Relaxed surfaces of Ca3GeN3 (R-3)

Miller indices refer to the conventional cell with roughly a = 9.2 Å, c = 9.3 Å. A slab's termination, or an adsorbate's site, needn't be the most stable one. Unless it was free, the lattice is the bulk crystal's, which may come from another functional.

A (01-12) slab (18 Ca, 6 Ge and 18 N atoms), relaxed in r2SCAN:
42
Lattice="6.1365 0 0 0 9.1763 0 0 0 26.0908" pbc="T T F"
Ca 1.899 3.139 7.646
Ge 3.043 0.065 8.118
N 4.543 8.183 8.114
Ca 0.441 6.91 8.219
Ca 5.79 0.873 8.607
N 3.548 1.821 8.558
N 2.199 5.138 8.637
N 1.722 8.625 9.34
N 0.465 2.827 9.609
Ca 4.378 3.785 9.568
Ca 3.543 6.817 9.683
Ge 1.027 4.6 10.004
N 5.69 5.786 10.15
Ca 2.301 1.504 10.604
Ca 0.955 7.677 11.494
N 3.719 3.422 11.929
Ge 2.232 4.597 12.104
Ca 5.826 2.336 12.26
N 2.811 6.364 12.446
Ca 5.042 5.456 12.526
N 1.448 0.59 12.612
N 1.066 3.998 13.479
N 5.84 7.4 13.645
Ca 3.608 8.309 13.565
Ca 2.824 2.252 13.831
Ge 0.282 9.167 13.987
N 4.932 1.166 14.161
Ca 1.559 6.087 14.597
Ca 0.213 3.085 15.487
N 2.96 7.978 15.941
Ge 1.487 9.165 16.087
Ca 5.107 6.947 16.408
Ca 4.272 0.803 16.523
N 2.049 1.761 16.481
N 0.792 5.14 16.751
N 5.102 2.767 17.533
Ca 2.861 3.715 17.484
N 0.315 8.626 17.454
Ca 2.073 6.854 17.872
Ge 5.607 4.523 17.973
N 4.107 5.582 17.977
Ca 0.614 1.449 18.445

A (0001) slab (24 Ca, 8 Ge and 24 N atoms), relaxed in r2SCAN:
56
Lattice="9.1763 0 0 4.5881 7.9469 0 0 0 27.2426" pbc="T T F"
Ca 6.926 0.592 7.696
Ca 1.638 1.653 7.696
Ca 5.2 5.702 7.696
N 8.725 1.726 8.737
Ge 4.588 2.649 8.714
N 12.495 6.693 8.737
N 6.308 7.475 8.737
N 5.332 1.053 9.303
N 2.834 2.803 9.303
N 5.599 4.091 9.303
Ge 0 0 9.362
Ca 3.174 0.685 10.375
Ca 6.995 2.406 10.375
Ca 3.595 4.855 10.375
Ca 10.023 3.056 10.601
Ca 6.811 5.685 10.601
Ca 10.694 7.152 10.601
Ge 0 0 11.782
N 7.99 3.952 11.815
N 10.935 4.943 11.815
N 8.604 6.999 11.815
N 7.41 0.332 12.35
N 1.17 1.364 12.35
N 5.184 6.251 12.35
Ge 9.176 5.298 12.407
Ca 8.319 2.215 13.548
Ca 12.275 6.097 13.548
Ca 6.935 7.582 13.548
Ca 5.446 0.434 13.694
Ca 2.241 3.014 13.694
Ca 6.078 4.499 13.694
Ge 9.176 5.298 14.835
N 3.418 1.285 14.893
N 6.355 2.317 14.893
N 3.992 4.345 14.893
N 9.749 3.597 15.428
N 7.417 5.652 15.428
N 10.363 6.644 15.428
Ge 4.588 2.649 15.461
Ca 7.658 3.444 16.641
Ca 11.541 4.91 16.641
Ca 8.329 7.54 16.641
Ca 6.769 0.243 16.868
Ca 1.414 1.963 16.868
Ca 5.582 5.741 16.868
N 8.433 1.596 17.94
Ge 4.588 2.649 17.881
N 12.754 6.505 17.94
N 6.342 7.793 17.94
Ge 0 0 18.529
N 5.039 0.923 18.505
N 2.868 3.121 18.505
N 5.857 3.902 18.505
Ca 2.95 0.996 19.547
Ca 6.838 2.057 19.547
Ca 3.976 4.894 19.547

A (3-2-12) slab (30 Ca, 10 Ge and 30 N atoms), relaxed in r2SCAN:
70
Lattice="8.1499 0 0 1.091 10.985 0 0 0 26.4256" pbc="T T F"
Ge 3.699 9.84 7.722
Ca 8.29 7.72 7.806
N 2.44 0.658 8.029
Ca 5.111 0.967 8.044
Ca 1.313 2.909 8.145
Ca 6.844 4.846 8.133
N 7.115 2.324 8.215
N 1.02 5.343 8.185
N 2.27 8.783 8.157
Ca 3.108 6.487 8.337
N 5.932 7.013 8.416
N 7.241 9.823 8.504
Ca 1.15 10.937 8.522
Ge 5.729 8.801 8.797
Ge 6.656 2.582 10.026
Ca 2.923 0.656 10.4
N 5.1 1.579 10.438
N 6.421 4.414 10.456
Ca 0.995 5.023 10.526
Ca 2.668 8.715 10.648
N 5.069 9.117 10.56
N 3.074 6.242 10.72
Ca 5.493 6.593 10.741
N 1.905 2.767 10.918
Ca 7.175 10.35 10.874
N 1.7 10.912 10.95
Ca 4.101 3.733 11.011
Ge 0.358 1.76 11.362
Ge 2.615 6.446 12.562
Ca 7.012 4.441 12.843
N 1.049 5.459 13.007
N 2.387 8.279 13.01
Ca 5.064 8.785 13.044
Ca 5.655 1.559 13.148
N 8.101 1.965 13.208
N 7.108 10.046 13.217
Ca 1.403 10.453 13.278
Ca 1.994 3.226 13.382
N 4.671 3.732 13.416
N 6.009 6.552 13.418
Ca 8.197 7.57 13.583
Ge 4.443 5.566 13.864
Ge 6.701 10.251 15.063
Ca 2.957 8.279 15.415
N 5.358 1.099 15.476
N 5.153 9.244 15.507
Ca 8.034 1.661 15.552
Ca 1.566 5.418 15.685
N 3.984 5.769 15.706
Ca 4.391 3.296 15.777
N 1.99 2.894 15.865
Ca 6.064 6.989 15.899
Ca 3.044 0.37 16.025
N 8.788 7.597 15.969
N 1.959 10.432 15.987
Ge 8.553 9.429 16.399
Ge 1.33 3.21 17.629
Ca 5.909 1.075 17.904
N 7.968 2.189 17.922
N 1.127 4.998 18.01
Ca 3.951 5.525 18.088
N 6.039 6.668 18.24
N 8.093 9.687 18.211
N 4.789 3.228 18.268
Ca 8.365 7.165 18.292
Ca 5.746 9.102 18.281
Ca 0.857 0.06 18.381
N 3.528 0.368 18.396
Ca 6.919 4.291 18.619
Ge 3.36 2.171 18.704

A (2-1-13) slab (24 Ca, 8 Ge and 24 N atoms), relaxed in r2SCAN:
56
Lattice="6.1365 0 0 -0.7245 14.3366 0 0 0 26.0974" pbc="T T F"
Ca 2.014 13.321 7.594
N 3.253 1.088 8.267
N 3.587 12.14 8.841
Ca 4.43 2.912 8.868
Ge 3.093 10.342 8.933
Ca -0.285 11.252 9.072
N 4.578 9.311 9.218
Ca 4.468 14.309 9.308
Ge 1.806 0.974 9.451
N 0.314 2.143 9.463
N 0.539 13.462 9.451
Ca 0.428 8.067 9.665
N 1.728 10.065 10.216
Ca 1.607 4.158 10.267
N 2.117 6.435 10.552
Ca 2.3 12.448 10.854
Ca 3.519 8.351 11.059
N 3.561 3.215 11.323
Ge 2.946 1.409 11.53
N 4.445 0.247 11.698
N 5.658 7.514 11.838
Ca 5.761 2.342 11.861
Ca 4.321 5.408 11.914
Ge 0.994 6.335 12.057
N 0.422 4.532 12.321
Ca -0.304 13.647 12.282
Ca 0.924 9.765 12.509
N 1.424 12.05 13.039
N 1.814 1.246 13.058
Ca 2.314 3.531 13.588
N 2.817 8.764 13.777
Ca 2.818 13.986 13.815
Ge 2.245 6.961 14.04
Ca 5.053 7.889 14.183
Ca 3.614 10.954 14.237
N 3.717 5.782 14.26
N 4.93 13.049 14.4
Ge 0.293 11.887 14.568
N -0.322 10.082 14.774
Ca 5.856 4.946 15.039
Ca 0.938 0.848 15.244
N 1.122 6.861 15.545
Ca 1.631 9.138 15.831
N 1.51 3.231 15.881
Ca 2.81 5.229 16.432
N 2.925 11.154 16.634
Ge 1.433 12.323 16.646
N 1.975 14.171 16.647
Ca 4.182 13.324 16.79
N 4.797 3.986 16.879
Ca 3.524 2.044 17.025
Ge 0.145 2.954 17.164
Ca 4.945 10.384 17.229
N 5.788 1.156 17.256
N -0.014 12.208 17.831
Ca 0.5 14.312 18.503
